Relaxed structures from a DFT study of these cases:
- Ru in place of one Co atom 0.2 Å below the Al/Co-terminated CoAl(110) surface
- Ru in place of one Co atom 2.1 Å below the Al/Co-terminated CoAl(110) surface
- Ru in place of one Co atom 4.1 Å below the Al/Co-terminated CoAl(110) surface

They can include metastable forms, forms that only their symmetry keeps from distorting, and reference structures, such as a clean host or a free molecule. Many lattices were held, and may come from another functional. Learned potentials proposed many of the starting structures, and made any amorphous part.

A slab (36 Al, 35 Co and 1 Ru atoms), relaxed in rev-vdW-DF2 with the first 24 atoms held:
72
Lattice="8.509 0 0 -2.8363 8.0223 0 0 0 23.5" pbc="T T F"
Al 0 0 5.5
Co 6.145 0.669 5.5
Al 3.782 1.337 5.5
Co 1.418 2.006 5.5
Al -0.945 2.674 5.5
Co 5.2 3.343 5.5
Al 2.836 4.011 5.5
Co 0.473 4.68 5.5
Al -1.891 5.348 5.5
Co 4.255 6.017 5.5
Al 1.891 6.685 5.5
Co -0.473 7.354 5.5
Co 4.255 0 7.506
Al 1.891 0.669 7.506
Co -0.473 1.337 7.506
Al 5.673 2.006 7.506
Co 3.309 2.674 7.506
Al 0.945 3.343 7.506
Co -1.418 4.011 7.506
Al 4.727 4.68 7.506
Co 2.364 5.348 7.506
Al 0 6.017 7.506
Co -2.364 6.685 7.506
Al 3.782 7.354 7.506
Al 0 0 9.506
Co 6.145 0.669 9.511
Al 3.782 1.338 9.505
Co 1.419 2.007 9.512
Al -0.945 2.674 9.506
Co 5.2 3.343 9.511
Al 2.836 4.011 9.506
Co 0.473 4.679 9.511
Al -1.891 5.348 9.506
Co 4.254 6.016 9.512
Al 1.89 6.684 9.505
Co -0.473 7.353 9.511
Co 4.254 0 11.503
Al 1.891 0.669 11.522
Co -0.472 1.338 11.508
Al 5.674 2.008 11.526
Co 3.31 2.675 11.508
Al 0.944 3.344 11.528
Co -1.418 4.011 11.505
Al 4.728 4.679 11.528
Co 2.362 5.347 11.508
Al -0.002 6.015 11.526
Co 6.144 6.684 11.508
Al 3.781 7.353 11.522
Al 8.508 0 13.523
Co 6.147 0.663 13.503
Al 3.785 1.336 13.519
Co 1.424 2.001 13.507
Al -0.943 2.668 13.529
Co 5.195 3.34 13.507
Al 2.836 4.011 13.53
Co 0.477 4.682 13.507
Al 6.614 5.354 13.529
Co 4.248 6.021 13.507
Al 1.886 6.686 13.519
Co -0.475 7.359 13.503
Co 4.254 0 15.436
Co 3.319 2.659 15.443
Co 2.353 5.363 15.443
Co -0.46 1.309 15.451
Co 6.131 6.714 15.451
Ru -1.418 4.011 15.553
Al 1.897 0.668 15.651
Al 5.659 1.959 15.661
Al 0.994 3.323 15.658
Al 4.679 4.699 15.658
Al 0.013 6.063 15.662
Al 3.774 7.355 15.65

A slab (36 Al, 35 Co and 1 Ru atoms), relaxed in rev-vdW-DF2 with the first 24 atoms held:
72
Lattice="8.509 0 0 -2.8363 8.0223 0 0 0 23.5" pbc="T T F"
Al 0 0 5.5
Co 6.145 0.669 5.5
Al 3.782 1.337 5.5
Co 1.418 2.006 5.5
Al -0.945 2.674 5.5
Co 5.2 3.343 5.5
Al 2.836 4.011 5.5
Co 0.473 4.68 5.5
Al -1.891 5.348 5.5
Co 4.255 6.017 5.5
Al 1.891 6.685 5.5
Co -0.473 7.354 5.5
Co 4.255 0 7.506
Al 1.891 0.669 7.506
Co -0.473 1.337 7.506
Al 5.673 2.006 7.506
Co 3.309 2.674 7.506
Al 0.945 3.343 7.506
Co -1.418 4.011 7.506
Al 4.727 4.68 7.506
Co 2.364 5.348 7.506
Al 0 6.017 7.506
Co -2.364 6.685 7.506
Al 3.782 7.354 7.506
Al 0.001 0 9.508
Co 6.145 0.671 9.511
Al 3.781 1.337 9.507
Co 1.418 2.006 9.51
Al -0.945 2.675 9.507
Co 5.201 3.34 9.511
Al 2.835 4.011 9.508
Co 0.472 4.679 9.51
Al -1.89 5.349 9.508
Co 4.254 6.017 9.505
Al 1.89 6.685 9.508
Co -0.472 7.354 9.51
Co 4.249 0.004 11.509
Al 1.89 0.668 11.526
Co -0.471 1.344 11.508
Al 5.673 2.006 11.533
Co 3.307 2.667 11.508
Al 0.946 3.343 11.526
Co -1.413 4.007 11.509
Al 4.732 4.666 11.514
Co 2.348 5.343 11.5
Al 0 6.017 11.529
Co -2.348 6.69 11.5
Al 3.776 7.368 11.514
Al 0.018 0.026 13.542
Co 6.135 0.689 13.526
Al 3.781 1.339 13.536
Co 1.418 2.006 13.513
Al -0.946 2.672 13.536
Co 5.209 3.322 13.526
Al 2.817 3.985 13.542
Co 0.47 4.672 13.518
Al -1.859 5.342 13.545
Ru 4.254 6.017 13.544
Al 1.857 6.691 13.545
Co -0.471 7.361 13.518
Co 4.244 0.009 15.468
Co -0.474 1.345 15.465
Co 3.309 2.666 15.466
Co -1.41 4.002 15.468
Co 2.341 5.337 15.495
Co -2.343 6.697 15.495
Al 1.887 0.677 15.662
Al 5.672 2.005 15.666
Al 0.948 3.335 15.662
Al 4.737 4.661 15.707
Al -0.001 6.017 15.66
Al 3.771 7.373 15.707

A slab (36 Al, 35 Co and 1 Ru atoms), relaxed in rev-vdW-DF2 with the first 24 atoms held:
72
Lattice="8.509 0 0 -2.8363 8.0223 0 0 0 23.5" pbc="T T F"
Al 0 0 5.5
Co 6.145 0.669 5.5
Al 3.782 1.337 5.5
Co 1.418 2.006 5.5
Al -0.945 2.674 5.5
Co 5.2 3.343 5.5
Al 2.836 4.011 5.5
Co 0.473 4.68 5.5
Al -1.891 5.348 5.5
Co 4.255 6.017 5.5
Al 1.891 6.685 5.5
Co -0.473 7.354 5.5
Co 4.255 0 7.506
Al 1.891 0.669 7.506
Co -0.473 1.337 7.506
Al 5.673 2.006 7.506
Co 3.309 2.674 7.506
Al 0.945 3.343 7.506
Co -1.418 4.011 7.506
Al 4.727 4.68 7.506
Co 2.364 5.348 7.506
Al 0 6.017 7.506
Co -2.364 6.685 7.506
Al 3.782 7.354 7.506
Al 0 0 9.511
Co 6.163 0.675 9.5
Al 3.776 1.354 9.493
Co 1.41 2.01 9.512
Al 7.562 2.673 9.511
Co 5.204 3.352 9.512
Al 2.836 4.011 9.516
Co 0.469 4.67 9.512
Al -1.89 5.349 9.511
Co 4.262 6.012 9.512
Al 1.897 6.668 9.493
Co -0.491 7.348 9.5
Ru 4.254 0 11.53
Al 1.861 0.678 11.541
Co -0.47 1.342 11.525
Al 5.687 2.031 11.541
Co 3.301 2.696 11.526
Al 0.947 3.344 11.54
Co -1.418 4.011 11.524
Al 4.725 4.678 11.54
Co 2.371 5.326 11.526
Al -0.015 5.991 11.541
Co 6.142 6.679 11.525
Al 3.811 7.344 11.541
Co 1.409 2.01 13.537
Co 5.203 3.352 13.536
Co 0.469 4.669 13.536
Co 4.263 6.011 13.537
Al 8.508 -0.001 13.553
Co 6.161 0.673 13.551
Al 3.775 1.354 13.581
Al 7.561 2.673 13.552
Al 2.836 4.011 13.55
Al -1.889 5.349 13.552
Al 1.896 6.667 13.581
Co -0.49 7.348 13.551
Co 8.035 1.337 15.477
Co 3.304 2.683 15.483
Co 7.09 4.01 15.472
Co 2.366 5.337 15.483
Co 6.143 6.684 15.477
Co 1.417 8.021 15.493
Al 1.889 0.668 15.672
Al 5.671 2.006 15.673
Al 0.941 3.342 15.676
Al 4.729 4.678 15.677
Al -0.002 6.014 15.673
Al 3.781 7.353 15.672
